Relaxed structures from a DFT study of N on Si's site next to interstitial O in Si (Fd-3m)

They can include metastable forms and reference structures, such as a clean host or a free molecule. Learned potentials proposed many of the starting structures, and made any amorphous part.

A periodic cell (NOSi255, charge +1), relaxed in r2SCAN:
257
Lattice="-10.8885 10.8885 10.8885 10.8885 -10.8885 10.8885 10.8885 10.8885 -10.8885" pbc="T T T"
Si 10.89 10.881 -10.883
Si 9.523 9.524 -9.523
Si 8.163 10.889 -8.163
Si 6.802 9.527 -6.802
Si 12.245 9.527 -6.804
Si 9.513 12.261 -6.802
Si 5.443 5.445 -5.439
Si 8.164 8.166 -5.442
Si 13.611 8.16 -5.446
Si 5.443 10.891 -5.441
Si 10.88 10.894 -5.443
Si 9.523 4.087 -4.077
Si 6.809 6.807 -4.075
Si 12.247 6.802 -4.086
Si 4.094 9.53 -4.069
Si 9.526 9.528 -4.082
Si 6.8 12.255 -4.08
Si 4.088 4.113 -4.049
Si 13.607 5.395 -2.768
Si 5.449 2.725 -2.718
Si 10.885 2.744 -2.699
Si 2.722 5.461 -2.703
Si 8.172 5.452 -2.71
Si 5.464 8.169 -2.699
Si 10.891 8.172 -2.718
Si 2.722 10.893 -2.722
Si 8.166 10.891 -2.719
Si 5.436 13.626 -2.732
Si 4.089 1.369 -1.354
Si 9.524 1.367 -1.356
Si 14.97 1.359 -1.362
Si 6.811 4.088 -1.356
Si 17.707 4.057 -1.375
Si 15.003 6.718 -1.446
Si 1.361 9.532 -1.36
Si 4.081 12.26 -1.368
Si 4.071 17.702 -1.372
Si 1.359 20.415 -1.36
Si 12.25 4.117 -1.327
Si 4.089 6.816 -1.345
Si 9.537 6.819 -1.344
Si 6.836 9.533 -1.327
Si 13.65 8.065 -0.122
Si 5.445 0.005 0.002
Si 10.885 0.003 0
Si 2.726 2.722 0.005
Si 8.175 2.738 0.008
Si 13.608 2.724 0.002
Si 19.062 2.706 -0.003
Si 5.453 5.449 0.007
Si 16.351 5.411 -0.019
Si 2.72 8.171 0.005
Si 5.441 10.894 -0.002
Si 10.89 10.883 0.01
Si 2.718 13.634 -0.022
Si 5.436 16.338 -0.009
Si 10.901 5.516 0.061
Si 8.214 8.17 0.056
Si 1.359 12.263 1.348
Si 4.083 -1.358 1.362
Si 1.372 1.35 1.363
Si 6.812 1.372 1.363
Si 12.247 1.363 1.363
Si 17.693 1.359 1.362
Si -1.332 4.048 1.355
Si 4.089 4.089 1.365
Si 9.542 4.105 1.37
Si 14.976 4.081 1.356
Si 1.361 6.796 1.354
Si 6.815 6.814 1.373
Si 12.299 6.908 1.432
Si -1.358 9.524 1.36
Si 4.081 9.531 1.361
Si 9.587 9.559 1.44
Si 6.797 12.258 1.355
Si 4.078 14.978 1.355
Si 1.355 17.694 1.363
Si 5.439 -2.717 2.724
Si 16.33 -2.722 2.724
Si 2.731 0 2.727
Si 8.166 0.005 2.722
Si 13.615 0.001 2.717
Si 0.016 2.704 2.727
Si 5.466 2.745 2.726
Si 10.89 2.729 2.726
Si 16.33 2.724 2.723
Si -2.677 5.395 2.725
Si 2.722 5.445 2.725
Si 8.22 5.501 2.727
Si 13.618 5.451 2.714
Si 0.001 8.16 2.721
Si 5.441 8.168 2.725
Si -2.719 10.887 2.722
Si 2.716 10.889 2.712
Si 8.152 10.901 2.725
Si -0.004 13.612 2.72
Si 5.438 13.611 2.717
Si 2.719 16.333 2.721
Si -0.011 19.047 2.727
Si 11.062 8.379 2.923
Si 9.524 -4.076 4.078
Si 14.971 -4.082 4.088
Si 6.804 -1.356 4.082
Si 12.252 -1.36 4.08
Si 4.095 1.374 4.084
Si 9.526 1.366 4.086
Si 14.969 1.363 4.085
Si 1.362 4.082 4.086
Si 6.838 4.119 4.089
Si 12.251 4.095 4.08
Si -1.359 6.802 4.085
Si 4.081 6.806 4.088
Si 9.6 6.885 4.114
Si 1.359 9.527 4.087
Si 6.803 9.526 4.084
Si 4.08 12.239 4.072
Si 9.568 12.196 4.079
Si -1.361 12.25 4.085
Si 6.827 14.944 4.077
Si 1.358 14.971 4.082
Si -1.38 17.678 4.083
Si 4.089 17.684 4.082
N 12.141 9.618 4.191
Si 11.003 10.728 5.329
Si 8.169 -2.718 5.438
Si 5.444 0.003 5.445
Si 10.891 0.003 5.441
Si -2.746 2.744 5.447
Si 2.723 2.723 5.447
Si 13.606 2.729 5.442
Si 5.441 5.444 5.45
Si 10.884 5.444 5.448
Si -2.727 8.172 5.441
Si 5.438 10.881 5.442
Si -2.727 13.608 5.446
Si 2.717 13.592 5.427
Si -0.007 16.331 5.444
Si 5.458 16.311 5.437
Si 10.881 -5.43 5.451
Si 13.617 -2.717 5.45
Si 8.163 2.724 5.45
Si 0 5.442 5.45
Si 2.717 8.159 5.454
Si 8.154 8.164 5.454
Si -0.002 10.894 5.452
Si 8.195 13.571 5.454
Si 12.218 6.885 6.732
Si 6.817 -4.094 6.789
Si 12.254 -4.076 6.808
Si 4.084 -1.365 6.801
Si 9.53 -1.36 6.802
Si 1.359 1.362 6.805
Si 6.797 1.361 6.815
Si 12.246 1.366 6.806
Si -1.368 4.087 6.809
Si 4.081 4.078 6.814
Si 9.52 4.083 6.812
Si 14.962 4.105 6.79
Si -4.101 6.819 6.794
Si 1.36 6.79 6.824
Si 6.797 6.799 6.815
Si -1.363 9.528 6.806
Si 4.078 9.524 6.809
Si 9.56 9.503 6.772
Si -4.086 12.246 6.803
Si 6.806 12.235 6.8
Si 1.357 12.261 6.819
Si 4.088 14.936 6.775
Si 5.454 -2.736 8.144
Si 13.605 5.501 8.112
Si -5.501 8.17 8.118
Si 8.195 10.887 8.137
Si 8.171 -5.453 8.161
Si 10.894 -2.718 8.163
Si 2.721 -0.002 8.162
Si 8.167 -0.004 8.165
Si -0.003 2.72 8.171
Si 5.43 2.716 8.184
Si 10.882 2.724 8.169
Si 2.718 5.418 8.195
Si 8.157 5.439 8.174
Si -2.735 5.452 8.16
Si -0.003 8.166 8.168
Si 5.438 8.162 8.172
Si 10.878 8.164 8.177
Si -8.17 10.901 8.18
Si -2.726 10.891 8.166
Si 2.718 10.889 8.169
Si 5.446 13.595 8.158
Si 12.255 -6.833 9.505
Si 9.543 -4.094 9.515
Si 1.378 -1.366 9.529
Si 6.812 -1.383 9.52
Si 4.067 1.346 9.548
Si -1.359 1.358 9.53
Si 9.517 1.361 9.535
Si -4.089 4.088 9.521
Si 6.795 4.077 9.537
Si 12.242 4.119 9.494
Si -1.37 6.807 9.523
Si 4.078 6.797 9.537
Si 9.517 6.799 9.535
Si -4.118 9.533 9.496
Si 1.357 9.527 9.53
Si 6.822 9.522 9.51
Si 9.532 12.235 9.526
Si 1.357 4.041 9.571
Si 10.895 -5.466 10.874
Si 8.188 -2.736 10.878
Si 5.45 -0.013 10.882
Si 10.887 0.003 10.888
Si -2.727 2.725 10.883
Si 8.148 2.716 10.902
Si -0.006 5.445 10.889
Si 5.432 5.431 10.9
Si 10.882 5.444 10.891
Si -8.17 8.168 10.891
Si -2.746 8.169 10.868
Si 2.72 8.166 10.89
Si 8.16 8.162 10.894
Si 5.455 10.888 10.877
Si 2.706 2.657 10.97
Si 4.24 -1.62 12.092
Si 6.89 -4.171 12.217
Si -1.396 4.113 12.244
Si -4.1 6.816 12.243
Si 1.355 6.807 12.25
Si -1.376 9.53 12.238
Si 4.09 9.527 12.242
Si 6.784 1.346 12.265
Si 4.065 4.071 12.267
Si 9.518 4.078 12.251
Si 6.795 6.797 12.254
Si 1.258 1.338 12.359
O 3.126 -1.137 13.208
Si 5.566 -2.823 13.57
Si 5.362 2.657 13.626
Si -0.06 2.775 13.632
Si 2.713 5.448 13.619
Si 8.137 5.418 13.614
Si -2.742 5.461 13.61
Si -0.007 8.171 13.603
Si 2.299 -0.036 14.033
Si 4.012 -3.98 14.921
Si 6.771 -6.771 14.971
Si 6.803 -1.366 14.954
Si 6.761 4.041 14.975
Si 1.347 4.099 14.985
Si 3.973 1.338 15.074
Si 2.521 -2.509 16.159
Si 5.383 -5.373 16.319
Si 5.434 -0.006 16.33
Si 2.7 2.775 16.393
Si 4.003 -1.329 17.633
Si 1.364 1.308 17.652
Si -1.357 4.075 17.689
Si -0.01 2.683 19.025

A periodic cell (NOSi255, net moment 1 μB), relaxed in r2SCAN:
257
Lattice="-10.8885 10.8885 10.8885 10.8885 -10.8885 10.8885 10.8885 10.8885 -10.8885" pbc="T T T"
Si 10.947 8.34 -8.243
Si 9.612 6.912 -6.832
Si 10.902 5.475 -5.466
Si 8.179 8.182 -5.459
Si 5.45 5.448 -5.44
Si 8.123 13.649 -5.431
Si 4.088 4.081 -4.075
Si 9.535 4.108 -4.099
Si 6.817 6.815 -4.093
Si 12.269 6.823 -4.104
Si 9.549 9.544 -4.12
Si 6.797 12.25 -4.08
Si 5.44 2.718 -2.709
Si 10.887 2.738 -2.729
Si 16.341 2.709 -2.71
Si 2.722 5.417 -2.691
Si 8.168 5.451 -2.728
Si 13.627 5.453 -2.73
Si 5.448 8.169 -2.729
Si 10.9 8.181 -2.743
Si 8.181 10.889 -2.737
Si 5.438 13.608 -2.721
Si 9.523 1.371 -1.364
Si 14.968 1.357 -1.356
Si 6.806 4.088 -1.363
Si 12.253 4.093 -1.368
Si 4.085 6.808 -1.364
Si 9.533 6.816 -1.377
Si 6.814 9.529 -1.371
Si 4.078 12.25 -1.36
Si 9.526 12.246 -1.357
Si 6.805 14.965 -1.362
Si 4.095 17.674 -1.383
Si 4.086 1.347 -1.339
Si 1.369 4.035 -1.31
Si 10.882 0.007 0.001
Si 8.151 2.72 0.005
Si 13.606 2.725 -0.001
Si 0.009 5.444 0.006
Si 10.883 5.449 -0.007
Si 16.338 5.437 0.012
Si 5.445 5.451 -0.004
Si 2.722 8.171 -0.003
Si 8.169 8.166 -0.005
Si 5.45 10.889 -0.008
Si 10.889 10.885 0.003
Si 2.717 13.612 -0.001
Si 8.166 13.606 0.003
Si 5.446 16.324 -0.003
Si 0.011 16.353 0.016
Si 0.086 0.019 0.099
Si 2.731 2.662 0.081
Si 9.521 -1.359 1.363
Si 6.782 1.349 1.359
Si 12.244 1.363 1.363
Si 17.681 1.369 1.356
Si 4.081 4.095 1.355
Si 9.517 4.082 1.356
Si 14.964 4.084 1.365
Si 1.365 6.81 1.364
Si 6.804 6.805 1.358
Si 12.242 6.805 1.36
Si -1.347 9.535 1.376
Si 4.088 9.53 1.356
Si 9.525 9.524 1.361
Si 6.805 12.247 1.362
Si 1.351 12.252 1.352
Si -1.356 14.985 1.359
Si 4.079 14.973 1.361
Si 1.38 17.733 1.371
Si 1.446 1.339 1.606
Si 10.885 -2.72 2.725
Si 8.146 -0.007 2.722
Si 13.605 -0.006 2.722
Si 19.041 0.02 2.717
Si 5.305 2.614 2.703
Si 10.877 2.722 2.721
Si 16.322 2.725 2.723
Si -0.037 2.774 2.733
Si 2.715 5.446 2.727
Si 8.115 5.398 2.721
Si 13.601 5.446 2.724
Si 10.87 8.15 2.725
Si 0.01 8.173 2.729
Si 5.444 8.167 2.721
Si -2.723 10.896 2.724
Si 2.725 10.893 2.715
Si 8.167 10.885 2.725
Si -0.002 13.616 2.72
Si 5.447 13.609 2.725
Si 2.727 16.338 2.732
Si -2.671 16.389 2.724
N 2.304 0.48 2.95
Si 1.359 -0.817 3.751
Si 3.706 1.235 3.899
Si 9.524 -4.082 4.086
Si 14.972 -4.084 4.087
Si 6.776 -1.367 4.08
Si 12.246 -1.365 4.092
Si 17.691 -1.354 4.076
Si -1.423 1.43 4.082
Si 9.512 1.356 4.078
Si 14.966 1.357 4.08
Si 6.719 4.004 4.065
Si 1.326 4.118 4.098
Si 12.239 4.083 4.084
Si 17.669 4.104 4.081
Si -1.369 6.822 4.084
Si 4.081 6.806 4.081
Si 9.495 6.776 4.08
Si 14.96 6.812 4.083
Si 1.37 9.533 4.082
Si 6.806 9.525 4.087
Si 12.246 9.516 4.082
Si 4.089 12.249 4.088
Si -1.362 12.257 4.084
Si -4.052 15.008 4.08
Si 1.364 14.974 4.081
Si 4.187 17.577 4.105
O 2.511 -1.691 4.469
Si 5.274 -0.028 5.322
Si 10.889 -5.444 5.45
Si 8.155 -2.718 5.444
Si 10.879 0.002 5.443
Si 16.328 0 5.442
Si -0.037 0.096 5.413
Si 2.679 2.722 5.422
Si 8.129 2.703 5.431
Si 13.603 2.717 5.438
Si 5.434 5.43 5.434
Si 10.872 5.438 5.447
Si 16.316 5.455 5.443
Si -2.727 8.178 5.443
Si 2.724 8.17 5.443
Si 8.164 8.161 5.448
Si 13.604 8.165 5.448
Si -5.447 10.897 5.447
Si 0.005 10.894 5.438
Si -2.719 13.624 5.445
Si 2.724 13.611 5.445
Si 13.608 -2.732 5.456
Si -0.019 5.473 5.46
Si 5.457 10.89 5.457
Si 2.977 -2.835 5.556
Si 6.703 1.334 6.714
Si 9.545 -6.816 6.816
Si 6.833 -4.098 6.822
Si 12.25 -4.1 6.825
Si 9.518 -1.36 6.802
Si 14.969 -1.36 6.805
Si 1.348 1.378 6.815
Si 12.241 1.364 6.806
Si -1.367 4.09 6.813
Si 4.07 4.068 6.782
Si 9.502 4.07 6.794
Si 14.967 4.075 6.797
Si -4.082 6.805 6.799
Si 1.36 6.817 6.811
Si 6.8 6.794 6.798
Si 12.24 6.803 6.809
Si -6.806 9.528 6.806
Si -1.353 9.532 6.797
Si 4.08 9.531 6.803
Si 9.533 9.521 6.814
Si 6.832 12.24 6.83
Si -4.083 12.258 6.808
Si 1.359 12.255 6.806
Si 4.096 14.952 6.815
Si 4.18 -1.388 6.914
Si 8.115 0.005 8.118
Si 5.429 2.712 8.143
Si 10.904 -8.174 8.18
Si 8.188 -5.455 8.179
Si 5.522 -2.745 8.242
Si 10.885 -2.719 8.165
Si 2.72 -0.011 8.162
Si 13.606 0.002 8.164
Si -0.005 2.729 8.183
Si 10.876 2.727 8.163
Si -2.726 5.448 8.172
Si 2.718 5.436 8.155
Si 8.163 5.441 8.165
Si 13.607 5.432 8.154
Si -5.439 8.163 8.157
Si 0 8.174 8.17
Si 5.436 8.162 8.153
Si 10.893 8.172 8.183
Si -8.162 10.885 8.177
Si -2.71 10.893 8.154
Si 2.718 10.891 8.167
Si 8.204 10.886 8.204
Si 6.811 -6.81 9.531
Si 4.093 -4.089 9.543
Si 9.542 -4.084 9.534
Si 1.362 -1.362 9.529
Si 12.245 -1.358 9.526
Si 4.079 1.358 9.52
Si 9.494 1.363 9.497
Si 1.364 4.086 9.533
Si 6.796 4.075 9.512
Si 12.242 4.09 9.53
Si -1.356 6.804 9.528
Si 4.081 6.8 9.52
Si 9.527 6.805 9.53
Si -4.061 9.515 9.506
Si 1.357 9.533 9.532
Si 6.792 9.527 9.512
Si 9.587 -9.527 9.583
Si 6.85 -1.355 9.566
Si -9.519 9.535 9.551
Si 8.171 -8.167 10.893
Si 2.722 -2.723 10.892
Si 8.196 -2.723 10.914
Si 5.447 0.005 10.89
Si 10.87 0.007 10.871
Si 2.727 2.72 10.89
Si 8.163 2.731 10.883
Si 0.005 5.444 10.892
Si 5.445 5.441 10.883
Si -8.146 8.147 10.863
Si -2.715 8.16 10.887
Si 2.719 8.162 10.884
Si 8.142 8.168 10.863
Si -5.419 10.864 10.87
Si 5.438 10.884 10.888
Si 9.509 -6.779 12.242
Si 4.084 -1.357 12.25
Si 1.367 1.356 12.249
Si 6.806 1.371 12.25
Si -1.346 4.07 12.247
Si 4.086 4.086 12.25
Si -4.061 6.777 12.241
Si 6.808 6.808 12.245
Si -6.694 9.41 12.165
Si 4.079 9.522 12.248
Si 9.481 9.556 12.199
Si 6.802 -4.073 12.254
Si 1.36 6.808 12.254
Si 8.156 -5.43 13.617
Si 5.439 -2.716 13.614
Si 2.725 0 13.614
Si 0.011 2.713 13.614
Si 5.462 2.745 13.614
Si -2.701 5.424 13.611
Si 2.723 5.445 13.612
Si -5.417 8.112 13.62
Si 5.443 8.165 13.61
Si 6.8 -1.351 14.973
Si -1.341 1.341 14.974
Si 4.091 1.374 14.971
Si -4.033 4.036 14.973
Si 1.363 4.084 14.975
Si 0.012 -0.013 16.34
Si -2.687 2.691 16.345
Si 2.725 2.724 16.337
Si -5.365 5.366 16.361
Si 1.371 1.355 17.7

A periodic cell (NOSi255, charge -1), relaxed in r2SCAN:
257
Lattice="-10.8885 10.8885 10.8885 10.8885 -10.8885 10.8885 10.8885 10.8885 -10.8885" pbc="T T T"
Si 10.96 8.344 -8.235
Si 9.615 6.915 -6.835
Si 10.903 5.477 -5.467
Si 8.176 8.179 -5.459
Si 5.448 5.445 -5.439
Si 8.114 13.654 -5.429
Si 4.09 4.075 -4.071
Si 9.536 4.109 -4.101
Si 6.815 6.812 -4.093
Si 12.271 6.826 -4.106
Si 9.53 9.544 -4.105
Si 6.792 12.251 -4.077
Si 5.438 2.708 -2.702
Si 10.886 2.737 -2.73
Si 16.339 2.714 -2.716
Si 2.721 5.41 -2.687
Si 8.167 5.448 -2.727
Si 13.626 5.454 -2.731
Si 5.446 8.166 -2.727
Si 10.897 8.18 -2.742
Si 8.169 10.89 -2.727
Si 5.435 13.611 -2.719
Si 9.522 1.37 -1.367
Si 14.968 1.36 -1.36
Si 6.806 4.082 -1.363
Si 12.253 4.093 -1.369
Si 4.084 6.802 -1.362
Si 9.532 6.815 -1.377
Si 6.806 9.528 -1.365
Si 9.523 12.248 -1.354
Si 4.075 12.253 -1.358
Si 6.802 14.968 -1.36
Si 4.084 17.69 -1.37
Si 4.105 1.326 -1.322
Si 1.375 4.022 -1.301
Si 10.879 0.006 0.001
Si 8.146 2.71 0.006
Si 13.605 2.725 -0.002
Si 0.01 5.44 0.004
Si 5.443 5.442 -0.002
Si 10.88 5.447 -0.007
Si 16.337 5.437 0.011
Si 2.722 8.168 -0.003
Si 8.166 8.163 -0.003
Si 5.445 10.89 -0.004
Si 10.888 10.885 0.003
Si 2.717 13.619 0
Si 8.165 13.609 0.003
Si 0.025 16.367 0.019
Si 0.095 0.017 0.103
Si 2.733 2.64 0.091
Si 6.765 1.329 1.338
Si 9.514 -1.359 1.361
Si 4.073 -1.304 1.416
Si 12.243 1.362 1.362
Si 17.68 1.369 1.355
Si 4.079 4.083 1.358
Si 9.513 4.077 1.353
Si 14.963 4.084 1.365
Si 1.365 6.806 1.364
Si 6.802 6.799 1.359
Si 12.241 6.804 1.359
Si -1.345 9.536 1.376
Si 4.087 9.529 1.357
Si 9.523 9.523 1.362
Si 1.352 12.255 1.351
Si 6.802 12.25 1.364
Si -1.349 14.993 1.355
Si 4.079 14.984 1.36
Si 1.403 17.761 1.355
Si 1.423 1.348 1.624
Si 10.881 -2.719 2.723
Si 8.134 -0.008 2.719
Si 13.604 -0.008 2.721
Si 19.039 0.02 2.717
Si 5.298 2.591 2.7
Si 10.875 2.721 2.721
Si 16.321 2.724 2.722
Si -0.054 2.785 2.735
Si 2.713 5.44 2.728
Si 8.113 5.392 2.723
Si 13.6 5.446 2.724
Si 10.868 8.149 2.726
Si 0.011 8.171 2.729
Si 5.444 8.165 2.722
Si -2.723 10.897 2.724
Si 2.727 10.894 2.713
Si 8.166 10.886 2.725
Si 0 13.62 2.719
Si 5.445 13.616 2.723
Si -2.668 16.39 2.725
Si 2.727 16.354 2.728
N 2.195 0.565 3.047
Si 1.322 -0.797 3.784
Si 3.692 1.219 3.893
Si 9.522 -4.084 4.084
Si 14.972 -4.085 4.088
Si 6.759 -1.383 4.06
Si 12.244 -1.367 4.091
Si 17.69 -1.354 4.077
Si -1.437 1.44 4.084
Si 9.507 1.351 4.072
Si 14.964 1.356 4.079
Si 6.712 3.991 4.057
Si 1.324 4.115 4.102
Si 12.237 4.082 4.084
Si 17.662 4.109 4.081
Si -1.37 6.823 4.085
Si 4.081 6.801 4.081
Si 9.493 6.773 4.08
Si 14.957 6.816 4.084
Si 1.375 9.533 4.079
Si 6.807 9.524 4.088
Si 12.244 9.516 4.084
Si -1.36 12.259 4.082
Si 4.09 12.252 4.087
Si -4.05 15.008 4.08
Si 1.368 14.982 4.076
O 2.481 -1.636 4.533
Si 5.273 -0.032 5.31
Si 10.888 -5.445 5.448
Si 8.149 -2.714 5.433
Si 10.877 0.003 5.441
Si 16.327 -0.001 5.443
Si -0.074 0.101 5.432
Si 2.682 2.713 5.418
Si 8.128 2.7 5.429
Si 13.604 2.717 5.437
Si 5.434 5.422 5.432
Si 10.873 5.439 5.448
Si 16.312 5.458 5.444
Si -2.727 8.178 5.443
Si 2.725 8.168 5.443
Si 0.011 10.894 5.431
Si -2.719 13.623 5.445
Si 2.724 13.616 5.442
Si 13.606 -2.734 5.456
Si -0.018 5.473 5.459
Si 8.166 8.16 5.451
Si 13.602 8.169 5.453
Si -5.448 10.896 5.451
Si 5.457 10.891 5.456
Si 2.976 -2.824 5.552
Si 6.7 1.328 6.707
Si 9.546 -6.818 6.817
Si 6.833 -4.096 6.816
Si 12.25 -4.104 6.827
Si 9.515 -1.362 6.796
Si 14.967 -1.362 6.806
Si 1.342 1.376 6.812
Si 12.239 1.364 6.804
Si -1.367 4.091 6.814
Si 4.064 4.065 6.782
Si 9.5 4.069 6.792
Si 14.962 4.077 6.798
Si -4.085 6.807 6.799
Si 1.36 6.818 6.812
Si 6.799 6.79 6.795
Si 12.241 6.803 6.813
Si -6.806 9.528 6.814
Si -1.346 9.535 6.79
Si 4.081 9.53 6.803
Si 9.538 9.518 6.819
Si 6.833 12.241 6.829
Si -4.08 12.256 6.809
Si 1.36 12.257 6.802
Si 4.097 14.962 6.806
Si 4.188 -1.388 6.914
Si 8.116 0.006 8.115
Si 5.43 2.71 8.139
Si -2.702 10.887 8.146
Si 10.905 -8.177 8.182
Si 8.186 -5.454 8.175
Si 5.527 -2.745 8.243
Si 10.883 -2.719 8.162
Si 2.719 -0.013 8.157
Si 13.605 0.003 8.165
Si -0.005 2.727 8.184
Si 10.878 2.731 8.164
Si -2.726 5.448 8.171
Si 2.719 5.435 8.155
Si 8.166 5.442 8.165
Si 13.614 5.439 8.159
Si -5.436 8.161 8.163
Si 0 8.174 8.168
Si 5.438 8.161 8.153
Si 10.905 8.177 8.192
Si -8.16 10.885 8.19
Si 2.717 10.891 8.165
Si 8.205 10.888 8.204
Si 6.811 -6.81 9.529
Si 4.094 -4.088 9.541
Si 9.543 -4.086 9.533
Si 1.361 -1.361 9.527
Si 12.244 -1.359 9.525
Si 4.078 1.357 9.516
Si 9.496 1.364 9.495
Si 1.364 4.086 9.534
Si 6.797 4.073 9.51
Si 12.244 4.096 9.528
Si -1.356 6.806 9.529
Si 4.081 6.8 9.52
Si 9.532 6.806 9.529
Si -4.056 9.524 9.5
Si 1.356 9.534 9.531
Si 6.795 9.526 9.513
Si 9.591 -9.532 9.587
Si 6.853 -1.354 9.567
Si -9.497 9.52 9.574
Si 8.172 -8.167 10.891
Si 2.722 -2.722 10.891
Si 8.198 -2.723 10.914
Si 5.448 0.006 10.888
Si 10.871 0.008 10.871
Si 2.728 2.719 10.888
Si 8.168 2.736 10.883
Si -5.44 5.445 10.882
Si 0.004 5.444 10.891
Si 5.446 5.44 10.882
Si -8.073 8.198 10.908
Si -2.72 8.158 10.882
Si 2.718 8.162 10.883
Si 8.148 8.17 10.866
Si -5.434 10.8 10.884
Si 5.438 10.885 10.885
Si 9.498 -6.771 12.244
Si 4.083 -1.355 12.249
Si 1.368 1.355 12.249
Si 6.809 1.374 12.248
Si -1.345 4.069 12.25
Si 4.086 4.085 12.249
Si -4.067 6.786 12.249
Si 6.81 6.808 12.245
Si 4.079 9.522 12.247
Si 9.488 9.556 12.205
Si 6.798 -4.069 12.254
Si 1.358 6.808 12.254
Si -5.447 8.153 13.549
Si 8.148 -5.423 13.617
Si 5.437 -2.712 13.614
Si 2.725 -0.001 13.615
Si 0.012 2.711 13.612
Si 5.463 2.744 13.615
Si -2.702 5.427 13.603
Si 2.722 5.445 13.612
Si 5.443 8.164 13.609
Si 6.799 -1.35 14.974
Si -1.343 1.343 14.975
Si 4.091 1.373 14.973
Si -4.036 4.047 14.972
Si 1.363 4.082 14.976
Si -6.696 6.727 14.965
Si 0.01 -0.011 16.342
Si -2.692 2.697 16.343
Si 2.724 2.722 16.34
Si -5.378 5.388 16.346
Si 1.374 1.35 17.705
